Relaxed structures: F-43m InAs(110) on C2/m Y2Si2O7(110)

4 cells of InAs(110) on 4 of Y2Si2O7(110), with [1-12] along [1-1-2]; the film is strained by +4.6% and −3.5% in the plane and −0.5% along its normal. The learned potential PET-MAD placed the film on the substrate, for up to three pairs of terminations. DFT then relaxed up to 6 Å on each side of the interface, with the rest of the substrate held and the rest of the film rigid, and the same atoms of each slab alone.

The interface (44 As, 44 In, 112 O, 32 Si and 32 Y atoms), relaxed in r2SCAN+rVV10:
264
Lattice="-5.4169 5.6056 0 -8.037 -11.2112 0 0 0 57.6" pbc="T T F"
O -8.428 -8.483 6.771
O -9.128 -2.878 6.771
O -4.41 -2.878 6.771
O -5.109 2.728 6.771
O -10.616 -5.205 7.032
O -5.899 -5.205 7.032
O -6.598 0.401 7.032
O -1.88 0.401 7.032
Y -11.618 -7.087 7.383
Y -6.9 -7.087 7.383
Y -7.6 -1.481 7.383
Y -2.882 -1.481 7.383
Si -9.254 -9.509 7.715
Si -9.954 -3.903 7.715
Si -5.236 -3.903 7.715
Si -5.935 1.703 7.715
O -10.387 -8.528 8.443
O -11.086 -2.922 8.443
O -6.369 -2.922 8.443
O -7.068 2.684 8.443
O -8.302 -10.029 8.972
O -9.001 -4.424 8.972
O -4.284 -4.424 8.972
O -4.983 1.182 8.972
O -12.313 -6.684 9.384
O -7.595 -6.684 9.384
O -8.294 -1.078 9.384
O -3.577 -1.078 9.384
Si -13.191 -5.492 10.091
Si -8.473 -5.492 10.091
Si -9.172 0.114 10.091
Si -4.455 0.114 10.091
Y -10.863 -8.12 10.586
Y -6.145 -8.12 10.586
Y -6.844 -2.514 10.586
Y -2.127 -2.514 10.586
O -9.713 -6.18 10.884
O -4.995 -6.18 10.884
O -5.694 -0.574 10.884
O -0.977 -0.574 10.884
O -12.275 -4.586 11.092
O -7.557 -4.586 11.092
O -8.256 1.02 11.092
O -3.538 1.02 11.092
O -9.415 -8.848 12.236
O -10.114 -3.242 12.236
O -5.396 -3.242 12.236
O -6.095 2.363 12.236
O -7.291 -7.194 12.265
O -7.99 -1.589 12.265
O -3.272 -1.589 12.265
O -3.971 4.017 12.265
Y -10.834 -5.319 12.664
Y -6.116 -5.319 12.664
Y -6.815 0.287 12.664
Y -2.098 0.287 12.664
Si -8.49 -7.849 13.137
Si -9.19 -2.243 13.137
Si -4.472 -2.243 13.137
Si -5.171 3.362 13.137
O -9.415 -6.705 13.845
O -10.114 -1.099 13.845
O -5.396 -1.099 13.845
O -6.095 4.506 13.845
O -7.776 -8.731 14.311
O -8.475 -3.125 14.311
O -3.757 -3.125 14.311
O -4.457 2.48 14.311
O -11.554 -5.151 14.778
O -6.836 -5.151 14.778
O -7.535 0.454 14.778
O -2.818 0.454 14.778
Si -7.061 -9.613 15.486
Si -7.76 -4.008 15.486
Si -3.043 -4.008 15.486
Si -3.742 1.598 15.486
Y -10.135 -6.537 15.959
Y -5.417 -6.537 15.959
Y -6.116 -0.932 15.959
Y -1.398 -0.932 15.959
O -8.261 -10.268 16.357
O -8.96 -4.662 16.357
O -4.242 -4.662 16.357
O -11.554 -3.008 16.387
O -6.836 -3.008 16.387
O -4.942 0.944 16.357
O -7.535 2.597 16.387
O -2.818 2.597 16.387
O -8.715 -7.285 17.619
O -11.309 -5.632 17.649
O -6.591 -5.632 17.649
O -9.415 -1.68 17.619
O -4.697 -1.68 17.619
O -7.291 -0.026 17.649
O -2.573 -0.026 17.649
O -5.396 3.926 17.619
Y -9.435 -9.362 18.047
Y -10.135 -3.756 18.047
Y -5.417 -3.756 18.047
Y -6.116 1.849 18.047
Si -12.509 -6.286 18.52
Si -7.791 -6.286 18.52
Si -8.49 -0.68 18.52
Si -3.773 -0.68 18.52
O -8.016 -10.748 19.228
O -8.715 -5.142 19.228
O -3.998 -5.142 19.228
O -4.697 0.463 19.228
O -11.794 -7.168 19.695
O -7.077 -7.168 19.695
O -7.776 -1.563 19.695
O -3.058 -1.563 19.695
O -10.855 -3.588 20.161
O -6.137 -3.589 20.161
O -6.836 2.017 20.161
O -2.118 2.017 20.161
Si -11.08 -8.05 20.869
Si -6.362 -8.05 20.869
Si -7.061 -2.445 20.869
Si -2.344 -2.445 20.869
Y -9.435 -4.975 21.342
Y -4.718 -4.975 21.342
Y -5.417 0.631 21.342
Y -0.699 0.631 21.342
O -7.562 -8.705 21.741
O -8.261 -3.099 21.741
O -3.543 -3.099 21.741
O -4.242 2.506 21.741
O -10.155 -7.051 21.77
O -5.438 -7.051 21.77
O -6.137 -1.446 21.77
O -1.419 -1.446 21.77
O -12.663 -5.689 22.77
O -8.059 -5.691 22.87
O -10.591 -4.003 23.041
O -8.662 -0.121 23.009
O -3.987 -0.121 22.998
O -6.522 1.5 23.102
O -5.826 -4.175 23.152
O -1.843 1.487 23.196
Y -5.352 3.451 23.312
Y -9.407 -2.183 23.443
Y -8.712 -7.778 23.458
Y -4.7 -2.199 23.469
Si -11.744 -4.842 23.809
Si -7.118 -4.833 23.885
Si -7.732 0.834 23.949
Si -3.091 0.812 24.003
O -10.924 -6.04 24.583
O -7.906 -3.597 24.622
O -3.204 -3.562 24.599
O -7.205 -9.412 24.736
O -4.033 1.968 24.694
O -6.708 -6.141 24.839
O -2.543 -0.21 25.181
O -7.109 -0.092 25.173
O -5.563 4.261 25.254
O -9.386 -7.748 25.668
O -9.947 -1.791 25.658
O -5.022 -1.687 25.68
Si -10.277 -6.402 26.048
Si -5.732 -6.37 26.157
Si -1.38 -0.8 26.172
Si -6.193 -0.761 26.395
O -9.328 -5.241 26.561
O -5.25 -4.894 26.571
Y -4.855 2.615 26.596
Y -7.987 -8.986 26.723
Y -3.784 -3.273 26.685
Y -8.596 -3.225 26.708
O -1.712 -2.259 26.871
O -11.533 -6.769 27.02
O -0.839 0.342 27.165
O -5.576 0.534 27.234
O -6.606 -7.23 27.273
O -7.065 -1.788 27.277
As -2.807 2.41 29.016
In -11.655 -6.284 29.199
As -4.034 -5.568 29.163
As -10.29 -4.036 29.163
As -3.663 -1.681 29.204
In -5.981 -7.271 29.429
In -4.772 0.608 29.375
In -5.331 -3.459 29.984
As -0.132 -0.182 31.132
In -9.549 -9.107 31.279
As -7.839 -7.067 31.282
In -2.069 -1.933 31.271
In -9.087 -4.695 31.403
In -8.252 -0.461 31.412
As -6.326 1.282 31.376
As -7.205 -2.906 31.605
In -6.291 -7.523 33.425
In -12.315 -6.191 33.434
As -3.589 -1.527 33.44
As -4.363 -5.746 33.526
In -4.826 0.85 33.513
As -2.953 2.666 33.451
As -10.505 -4.311 33.561
In -5.479 -3.333 33.576
In -9.562 -8.955 35.628
As -7.693 -7.137 35.627
In -8.907 -4.751 35.628
As -7.038 -2.933 35.627
In -2.18 -1.948 35.628
In -8.252 -0.546 35.628
As -0.311 -0.13 35.627
As -6.383 1.271 35.627
In -6.199 -7.554 37.769
In -12.271 -6.152 37.769
As -4.33 -5.736 37.769
As -10.401 -4.334 37.769
In -5.544 -3.349 37.769
As -3.674 -1.532 37.769
In -4.889 0.855 37.769
As -3.019 2.673 37.769
In -9.562 -8.955 39.911
As -7.693 -7.137 39.91
In -8.907 -4.751 39.911
As -7.038 -2.933 39.91
In -2.18 -1.948 39.911
In -8.252 -0.546 39.911
As -0.311 -0.13 39.91
As -6.383 1.271 39.91
In -6.199 -7.554 42.052
In -12.271 -6.152 42.052
As -4.33 -5.736 42.052
As -10.401 -4.334 42.052
In -5.544 -3.349 42.052
As -3.674 -1.532 42.052
In -4.889 0.855 42.052
As -3.019 2.673 42.052
In -9.562 -8.955 44.194
As -7.693 -7.137 44.193
In -8.907 -4.751 44.194
As -7.038 -2.933 44.193
In -2.18 -1.948 44.194
In -8.252 -0.546 44.194
As -0.311 -0.13 44.193
As -6.383 1.271 44.193
In -6.18 -7.569 46.296
In -12.252 -6.168 46.296
In -5.525 -3.365 46.296
In -4.87 0.839 46.296
As -4.302 -5.748 46.356
As -10.374 -4.347 46.356
As -3.647 -1.544 46.356
As -2.992 2.66 46.356
As -7.698 -7.122 48.436
As -7.043 -2.918 48.436
As -0.316 -0.115 48.436
As -6.388 1.286 48.436
In -9.564 -8.937 48.558
In -8.909 -4.733 48.558
In -2.182 -1.93 48.558
In -8.254 -0.528 48.558
In -5.767 -7.658 50.102
In -11.839 -6.257 50.102
In -5.112 -3.454 50.102
In -4.457 0.75 50.102
As -4.147 -5.767 50.845
As -10.219 -4.365 50.845
As -3.492 -1.563 50.845
As -2.837 2.642 50.845

The strained slab of F-43m InAs(110) alone (44 As and 44 In atoms), relaxed in r2SCAN+rVV10:
88
Lattice="-5.4169 5.6056 0 -8.037 -11.2112 0 0 0 35.84" pbc="T T F"
As -4.138 -5.77 6.976
As -10.21 -4.369 6.976
As -3.483 -1.566 6.977
As -2.828 2.638 6.977
In -5.754 -7.659 7.721
In -11.826 -6.258 7.722
In -5.098 -3.455 7.722
In -4.444 0.75 7.721
In -9.562 -8.941 9.263
In -8.907 -4.736 9.262
In -2.18 -1.934 9.262
In -8.253 -0.532 9.262
As -7.689 -7.125 9.39
As -7.034 -2.92 9.39
As -0.307 -0.118 9.39
As -6.379 1.283 9.39
In -6.173 -7.572 11.528
In -12.244 -6.17 11.528
As -4.29 -5.752 11.472
As -10.362 -4.35 11.472
In -5.517 -3.367 11.529
As -3.635 -1.547 11.472
In -4.863 0.837 11.528
As -2.98 2.657 11.472
In -9.555 -8.962 13.637
As -7.686 -7.145 13.637
In -8.9 -4.758 13.637
As -7.03 -2.94 13.637
In -2.173 -1.955 13.637
In -8.245 -0.554 13.637
As -0.304 -0.138 13.637
As -6.375 1.264 13.637
In -6.191 -7.561 15.779
In -12.263 -6.16 15.779
As -4.322 -5.743 15.778
As -10.394 -4.342 15.778
In -5.537 -3.357 15.779
As -3.667 -1.539 15.778
In -4.881 0.848 15.779
As -3.012 2.665 15.778
In -9.555 -8.962 17.92
As -7.686 -7.145 17.92
In -8.9 -4.758 17.92
As -7.03 -2.94 17.92
In -2.173 -1.955 17.92
In -8.245 -0.554 17.92
As -0.304 -0.138 17.92
As -6.375 1.264 17.92
In -6.191 -7.561 20.062
In -12.263 -6.16 20.062
As -4.322 -5.743 20.061
As -10.394 -4.342 20.061
In -5.537 -3.357 20.062
As -3.667 -1.539 20.061
In -4.881 0.848 20.062
As -3.012 2.665 20.061
In -9.555 -8.962 22.203
As -7.686 -7.145 22.203
In -8.9 -4.758 22.203
As -7.03 -2.94 22.203
In -2.173 -1.955 22.203
In -8.245 -0.554 22.203
As -0.304 -0.138 22.203
As -6.375 1.264 22.203
In -6.173 -7.577 24.305
In -12.244 -6.175 24.305
In -5.518 -3.373 24.305
In -4.863 0.832 24.305
As -4.295 -5.756 24.366
As -10.367 -4.354 24.366
As -3.639 -1.551 24.366
As -2.984 2.653 24.366
As -7.691 -7.129 26.446
As -7.035 -2.925 26.446
As -0.308 -0.123 26.446
As -6.38 1.279 26.446
In -9.556 -8.944 26.568
In -8.901 -4.74 26.568
In -2.174 -1.937 26.568
In -8.246 -0.536 26.568
In -5.76 -7.666 28.112
In -11.832 -6.264 28.112
In -5.105 -3.461 28.112
In -4.45 0.743 28.112
As -4.139 -5.774 28.854
As -10.211 -4.373 28.854
As -3.484 -1.57 28.854
As -2.83 2.634 28.854
